Relaxed structures: Fm-3m Pd(111) on C2/m Lu2Si2O7(010)

14 cells of Pd(111) on 3 of Lu2Si2O7(010), with [1-21] along [001]; the film is strained by +2.3% and −1.9% in the plane and +0.1% along its normal. The learned potential PET-MAD placed the film on the substrate, for up to three pairs of terminations. DFT then relaxed up to 6 Å on each side of the interface, with the rest of the substrate held and the rest of the film rigid, and the same atoms of each slab alone.

The interface (Lu30O105Pd84Si30), relaxed in r2SCAN+rVV10:
249
Lattice="4.6994 0 0 0.4733 19.6547 0 0 0 48" pbc="T T F"
Lu 3.992 3.27 7.045
O 2.48 4.79 7.049
Lu 2.583 9.822 7.045
O 1.071 11.341 7.049
Lu 1.174 16.373 7.045
O 4.362 17.893 7.049
O 0.819 1.763 7.05
O 4.11 8.315 7.05
O 2.701 14.867 7.05
O 2.35 -0.002 8.434
Si 1.604 1.431 8.411
Si 1.688 5.116 8.409
O 0.942 6.55 8.434
Si 0.195 7.983 8.411
Si 4.979 11.668 8.409
O 4.232 13.101 8.434
Si 3.486 14.534 8.411
Si 3.571 18.219 8.409
O 2.877 2.465 8.576
O 0.416 4.083 8.571
O 1.468 9.016 8.576
O 3.707 10.634 8.571
O 4.759 15.568 8.576
O 2.298 17.186 8.571
O 0.687 1.53 9.777
O 2.605 5.016 9.778
O 3.977 8.082 9.777
O 1.196 11.568 9.778
O 2.568 14.633 9.777
O 4.487 18.119 9.778
Lu 3.998 3.276 10.259
Lu 2.589 9.828 10.259
Lu 1.181 16.379 10.259
Lu 4.698 0 11.166
Lu 3.289 6.551 11.166
Lu 1.88 13.103 11.166
O 3.292 1.712 11.583
O 4.698 4.839 11.584
O 1.883 8.264 11.583
O 3.289 11.391 11.584
O 0.475 14.816 11.583
O 1.88 17.942 11.584
O 1.165 0.741 12.918
Si 2.373 1.823 12.918
O 1.645 3.276 12.918
Si 0.917 4.728 12.918
O 2.125 5.811 12.918
O 4.456 7.292 12.918
Si 0.964 8.375 12.918
O 0.237 9.827 12.918
Si 4.208 11.28 12.918
O 0.716 12.362 12.918
O 3.047 13.844 12.918
Si 4.255 14.927 12.918
O 3.527 16.379 12.918
Si 2.8 17.831 12.918
O 4.007 18.914 12.918
O 3.3 1.722 14.257
O 4.69 4.83 14.257
O 1.892 8.273 14.257
O 3.281 11.382 14.257
O 0.483 14.825 14.257
O 1.872 17.933 14.257
Lu 0 0 14.602
Lu 3.291 6.552 14.602
Lu 1.882 13.103 14.602
Lu 3.995 3.276 15.602
Lu 2.586 9.827 15.602
Lu 1.178 16.379 15.602
O 0.695 1.554 15.947
O 2.596 4.997 15.947
O 3.985 8.106 15.947
O 1.187 11.549 15.947
O 2.577 14.657 15.947
O 4.478 18.1 15.947
O 2.35 0 17.286
Si 1.622 1.452 17.286
O 2.829 2.535 17.286
O 0.461 4.017 17.286
Si 1.669 5.099 17.286
O 0.941 6.552 17.286
Si 0.213 8.004 17.286
O 1.421 9.086 17.286
O 3.752 10.568 17.286
Si 4.959 11.651 17.286
O 4.232 13.103 17.286
Si 3.504 14.555 17.286
O 4.712 15.638 17.286
O 2.343 17.12 17.286
Si 3.551 18.203 17.286
O 0.695 1.554 18.625
O 2.596 4.997 18.625
O 3.985 8.106 18.625
O 1.187 11.549 18.625
O 2.577 14.657 18.625
O 4.478 18.1 18.625
Lu 3.995 3.276 18.97
Lu 2.586 9.827 18.97
Lu 1.178 16.379 18.97
Lu 0 0 19.97
Lu 3.291 6.552 19.97
Lu 1.882 13.103 19.97
O 3.3 1.722 20.314
O 4.69 4.83 20.314
O 1.892 8.273 20.314
O 3.281 11.382 20.314
O 0.483 14.825 20.314
O 1.872 17.933 20.314
O 1.165 0.741 21.653
Si 2.373 1.823 21.653
O 1.645 3.276 21.653
Si 0.917 4.728 21.653
O 2.125 5.811 21.653
O 4.456 7.292 21.653
Si 0.964 8.375 21.653
O 0.237 9.827 21.653
Si 4.208 11.28 21.653
O 0.716 12.362 21.653
O 3.047 13.844 21.653
Si 4.255 14.927 21.653
O 3.527 16.379 21.653
Si 2.8 17.831 21.653
O 4.007 18.914 21.653
O 3.3 1.711 22.983
O 4.691 4.849 22.984
O 1.894 8.278 22.99
O 3.28 11.386 22.99
O 0.478 14.808 22.99
O 1.868 17.927 22.986
Lu 3.286 6.556 23.353
Lu 1.884 13.103 23.353
Lu 0.476 19.652 23.353
Lu 3.993 3.284 24.283
Lu 2.59 9.835 24.32
Lu 1.161 16.364 24.307
O 0.651 1.575 24.704
O 2.635 5.008 24.729
O 3.956 8.092 24.739
O 4.506 18.08 24.704
O 1.216 11.596 24.76
O 2.526 14.621 24.764
O 2.335 0.004 25.857
Si 1.617 1.434 26.014
O 2.855 2.489 25.953
O 0.461 4.034 25.96
O 0.957 6.533 26.035
O 1.427 9.039 25.979
O 3.771 10.611 25.991
O 4.669 15.624 25.997
O 2.308 17.172 25.964
Si 3.54 18.237 26.013
Si 1.697 5.097 26.07
Si 0.206 7.957 26.067
Si 0.287 11.701 26.108
Si 3.445 14.543 26.121
O 4.213 13.119 26.163
O 0.801 1.595 27.413
O 2.526 4.839 27.439
O 4.022 8.156 27.418
O 1.199 11.455 27.432
O 2.548 14.813 27.45
O 4.384 18.104 27.398
Lu 4.01 3.253 27.523
Lu 2.605 9.803 27.537
Lu 1.127 16.452 27.538
Pd 1.356 0.744 29.433
Pd 4.181 18.87 29.468
Pd 3.948 7.696 29.569
Pd 1.619 11.848 29.582
Pd 1.472 3.497 29.74
Pd 1.561 6.275 29.653
Pd 4.063 13.288 29.677
Pd 1.807 14.643 29.659
Pd 3.871 4.909 29.799
Pd 3.999 10.498 29.834
Pd 4.138 16.086 29.817
Pd 3.758 2.045 29.892
Pd 1.572 9.051 29.906
Pd 1.867 17.571 29.868
Pd 2.913 0.604 31.875
Pd 3.246 11.958 31.942
Pd 0.956 13.346 31.907
Pd 1.032 19.013 31.896
Pd 0.719 2.116 31.98
Pd 3.09 3.522 32.038
Pd 0.772 4.917 31.99
Pd 3.13 6.365 31.951
Pd 0.797 7.667 31.995
Pd 3.238 9.116 32.018
Pd 0.916 10.567 32.039
Pd 3.363 14.725 32.004
Pd 1.075 16.122 31.997
Pd 3.458 17.544 32.018
Pd 4.591 0.728 34.164
Pd 2.304 2.116 34.199
Pd 4.704 3.535 34.232
Pd 2.374 4.954 34.209
Pd 4.739 6.343 34.212
Pd 2.434 7.756 34.216
Pd 4.832 9.159 34.221
Pd 2.522 10.576 34.224
Pd 4.882 11.99 34.198
Pd 2.558 13.369 34.19
Pd 4.968 14.773 34.213
Pd 2.656 16.176 34.227
Pd 5.038 17.591 34.209
Pd 2.686 18.988 34.189
Pd 1.523 0.764 36.44
Pd 3.907 2.168 36.44
Pd 1.591 3.572 36.44
Pd 3.974 4.976 36.44
Pd 1.658 6.38 36.44
Pd 4.042 7.784 36.44
Pd 1.726 9.188 36.44
Pd 4.109 10.592 36.44
Pd 1.794 11.995 36.44
Pd 4.177 13.399 36.44
Pd 1.861 14.803 36.44
Pd 4.245 16.207 36.44
Pd 1.929 17.611 36.44
Pd 4.312 19.015 36.44
Pd 3.14 0.796 38.656
Pd 0.824 2.2 38.656
Pd 3.207 3.604 38.656
Pd 0.892 5.008 38.656
Pd 3.275 6.412 38.656
Pd 0.959 7.816 38.656
Pd 3.343 9.22 38.656
Pd 1.027 10.624 38.656
Pd 3.41 12.028 38.656
Pd 1.094 13.432 38.656
Pd 3.478 14.836 38.656
Pd 1.162 16.239 38.656
Pd 3.545 17.643 38.656
Pd 1.23 19.047 38.656
Pd 0.057 0.829 40.906
Pd 2.441 2.233 40.906
Pd 0.125 3.637 40.906
Pd 2.508 5.041 40.906
Pd 0.192 6.445 40.906
Pd 2.576 7.849 40.906
Pd 0.26 9.252 40.906
Pd 2.643 10.656 40.906
Pd 0.328 12.06 40.906
Pd 2.711 13.464 40.906
Pd 0.395 14.868 40.906
Pd 2.779 16.272 40.906
Pd 0.463 17.676 40.906
Pd 2.846 19.08 40.906

The strained slab of Fm-3m Pd(111) alone (Pd84), relaxed in r2SCAN+rVV10:
84
Lattice="4.6994 0 0 0.4733 19.6547 0 0 0 25.6" pbc="T T F"
Pd 1.365 0.661 7.218
Pd 3.749 2.067 7.221
Pd 1.434 3.47 7.22
Pd 3.816 4.873 7.221
Pd 1.5 6.277 7.22
Pd 3.884 7.68 7.22
Pd 1.57 9.084 7.22
Pd 3.953 10.488 7.219
Pd 1.637 11.891 7.22
Pd 4.021 13.296 7.219
Pd 1.705 14.7 7.22
Pd 4.09 16.103 7.219
Pd 1.774 17.507 7.22
Pd 4.155 18.912 7.219
Pd 2.98 0.69 9.471
Pd 0.665 2.095 9.471
Pd 3.049 3.499 9.473
Pd 0.732 4.902 9.472
Pd 3.115 6.307 9.472
Pd 0.8 7.711 9.472
Pd 3.184 9.115 9.472
Pd 0.868 10.519 9.472
Pd 3.251 11.922 9.471
Pd 0.934 13.326 9.471
Pd 3.319 14.731 9.472
Pd 1.004 16.133 9.472
Pd 3.387 17.537 9.472
Pd 1.071 18.941 9.471
Pd 4.597 0.718 11.692
Pd 2.282 2.121 11.693
Pd 4.667 3.525 11.694
Pd 2.35 4.93 11.693
Pd 4.733 6.334 11.693
Pd 2.417 7.738 11.693
Pd 4.801 9.142 11.693
Pd 2.485 10.546 11.693
Pd 4.868 11.95 11.693
Pd 2.551 13.353 11.692
Pd 4.935 14.758 11.693
Pd 2.62 16.162 11.693
Pd 5.003 17.566 11.693
Pd 2.687 18.969 11.693
Pd 1.516 0.743 13.915
Pd 3.9 2.147 13.915
Pd 1.584 3.551 13.915
Pd 3.967 4.955 13.915
Pd 1.651 6.359 13.915
Pd 4.035 7.763 13.915
Pd 1.719 9.167 13.915
Pd 4.102 10.571 13.915
Pd 1.786 11.975 13.915
Pd 4.17 13.379 13.915
Pd 1.854 14.782 13.915
Pd 4.238 16.186 13.915
Pd 1.922 17.59 13.915
Pd 4.305 18.994 13.915
Pd 3.133 0.776 16.132
Pd 0.817 2.18 16.132
Pd 3.2 3.583 16.132
Pd 0.884 4.987 16.132
Pd 3.268 6.391 16.132
Pd 0.952 7.795 16.132
Pd 3.336 9.199 16.132
Pd 1.02 10.603 16.132
Pd 3.403 12.007 16.132
Pd 1.087 13.411 16.132
Pd 3.471 14.815 16.132
Pd 1.155 16.219 16.132
Pd 3.538 17.623 16.132
Pd 1.222 19.026 16.132
Pd 0.05 0.808 18.382
Pd 2.433 2.212 18.382
Pd 0.118 3.616 18.382
Pd 2.501 5.02 18.382
Pd 0.185 6.424 18.382
Pd 2.569 7.828 18.382
Pd 0.253 9.232 18.382
Pd 2.636 10.636 18.382
Pd 0.321 12.039 18.382
Pd 2.704 13.443 18.382
Pd 0.388 14.847 18.382
Pd 2.772 16.251 18.382
Pd 0.456 17.655 18.382
Pd 2.839 19.059 18.382
